Relaxed structures: I4/mcm SrS2(001) on Fm-3m BaS(100)

1 cell of SrS2(001) on 2 of BaS(100), with [100] along [001]; the film is strained by +4.7% and +4.7% in the plane and −2.4% along its normal. The learned potential PET-MAD placed the film on the substrate, for up to three pairs of terminations. DFT then relaxed up to 6 Å on each side of the interface, with the rest of the substrate held and the rest of the film rigid, and the same atoms of each slab alone.

The interface (12 Ba, 32 S and 10 Sr atoms), relaxed in r2SCAN+rVV10:
54
Lattice="4.517 4.517 0 -4.517 4.517 0 0 0 50.4" pbc="T T F"
S 0.002 0.002 6.759
Ba -2.255 2.259 6.753
S 0.002 4.519 6.759
Ba -2.255 6.776 6.753
Ba 0.004 0.004 9.893
S -2.257 2.264 9.885
S 2.26 2.264 9.885
Ba 0.004 4.521 9.893
S 0 0 13.102
Ba -2.259 2.259 13.102
Ba 2.259 2.259 13.102
S 0 4.517 13.102
Ba 0 0 16.296
S -2.259 2.259 16.296
S 2.259 2.259 16.296
Ba 0 4.517 16.296
Ba -2.259 2.276 19.511
S 0.025 4.517 19.492
S 4.49 4.517 19.493
Ba -2.259 6.757 19.511
Ba 0.043 4.517 22.646
Ba 4.471 4.517 22.647
S -2.26 2.35 22.692
S -2.26 6.685 22.695
S 1.202 4.522 25.719
S 3.298 4.521 25.718
Sr -0.011 2.263 27.137
Sr -0.011 6.779 27.137
S -3.333 4.524 28.917
S -1.205 4.518 28.917
S 2.244 3.456 29.114
S 2.252 5.586 29.115
Sr -0.01 2.261 30.897
Sr -0.01 6.78 30.884
S -2.286 3.46 32.755
S 1.187 4.541 32.756
S 3.31 4.503 32.756
S -2.249 5.582 32.756
Sr -0.01 2.263 34.611
Sr -0.01 6.778 34.625
S 2.231 3.46 36.483
S -3.33 4.541 36.483
S -1.207 4.503 36.483
S 2.268 5.582 36.483
Sr -0.01 6.78 38.339
Sr -0.01 2.261 38.353
S 1.184 4.525 40.143
S 3.309 4.521 40.144
S -2.27 3.463 40.309
S -2.265 5.584 40.309
Sr -0.01 2.262 42.089
Sr -0.012 6.782 42.087
S 2.251 3.48 43.585
S 2.248 5.573 43.579

The strained slab of I4/mcm SrS2(001) alone (20 S and 10 Sr atoms), relaxed in r2SCAN+rVV10:
30
Lattice="4.517 4.517 0 -4.517 4.517 0 0 0 32" pbc="T T F"
S 1.189 4.525 7.047
S 3.306 4.52 7.041
Sr -0.012 2.262 8.524
Sr -0.013 6.782 8.527
S -3.334 4.524 10.309
S -1.205 4.517 10.308
S 2.244 3.455 10.496
S 2.252 5.585 10.496
Sr -0.01 2.258 12.281
Sr -0.01 6.777 12.267
S -2.286 3.456 14.138
S 1.188 4.537 14.139
S 3.31 4.5 14.139
S -2.249 5.578 14.139
Sr -0.01 2.26 15.995
Sr -0.01 6.775 16.008
S 2.231 3.456 17.866
S -3.329 4.537 17.866
S -1.207 4.5 17.867
S 2.268 5.578 17.867
Sr -0.01 2.258 19.736
Sr -0.01 6.777 19.722
S 1.184 4.521 21.526
S 3.31 4.517 21.527
S -2.269 3.459 21.692
S -2.265 5.581 21.693
Sr -0.009 2.258 23.473
Sr -0.012 6.778 23.471
S 2.251 3.476 24.968
S 2.248 5.569 24.962
